Orthorhombic Be3ZnTe3S from first principles

This crystal was modelled from Be3ZnTe4 (P-43m; itself a constructed crystal) by replacing 25% of the Te by S in an ordered pattern, then rearranging the Be and Zn atoms into a pattern of space group Cm.

How was it computed?
Structure relaxed by HSE06 in the program VASP. Relaxed separately: r2SCAN (VASP) and the machine-learned potential PET-OMAD-S+D3(BJ).

Computing times, on virtual CPUs of a shared Intel Xeon server
Method | k-points | One run
HSE06 (VASP) | 2×2×2 | not given
r2SCAN (VASP) | 5×5×5 | not given
GLLB-SC (GPAW) | 5×5×5 | 5.1 min on 2 CPUs
mTASK (VASP) | 5×5×5 | not given
HSE12 (VASP) | 2×2×2 | not given
PET-OMAD-S+D3(BJ) | n/a | under 1 s on 1 CPU
One run is the wall time to compute the 16-atom cell from scratch, at fixed geometry with those k-points, plus any analysis of its bands, orbitals and charges, which differs between methods. Semilocal runs correct the energies, forces and stresses of HSE06 (VASP) and HSE12 (VASP) for a coarse k-mesh, and a single run's time leaves them out.

Spin-orbit coupling is left out of the properties listed below, though the crystal holds Te. The formation energy's elemental references include the S8 molecule. The HSE06 k-mesh is coarse, which can put its gap about 0.05 eV off.

Where are the atoms?
{"space_group": "Imm2 (No. 44)", "abc_angstrom": [7.871, 7.887, 11.189], "angles": [90, 90, 90], "sites": [["Be", "4c", 0.2677, 0, 0.2408], ["Be", "4c", 0.2681, 0, 0.7424], ["Be", "4d", 0, 0.2666, 0.5081], ["Zn", "4d", 0, 0.2681, 0.0079], ["S", "2b", 0.5, 0, 0.1241], ["S", "2b", 0, 0.5, 0.1408], ["Te", "2a", 0, 0, 0.1354], ["Te", "2a", 0, 0, 0.6249], ["Te", "8e", 0.2396, 0.2498, 0.3691]]}

What does the calculation predict?
Method | Band gap (eV) | Formation energy (eV/atom) | Volume per atom (Å³) | Bulk modulus (GPa)
HSE06 | 2.56 | −0.577 | 21.71 | n/a
r2SCAN | 2.17 | −0.570 | 21.87 | n/a
PET-OMAD-S+D3(BJ) | n/a | −0.421 | 20.63 | 67

In HSE06 the gap is direct in this ordered cell; the valence edge is mainly Te p.

What is known of its stability?
At 0 K, PET-OMAD-S+D3(BJ) finds no imaginary vibration at the zone centre. In HSE06 another ordering, of space group R3m, lies 7 meV/atom lower.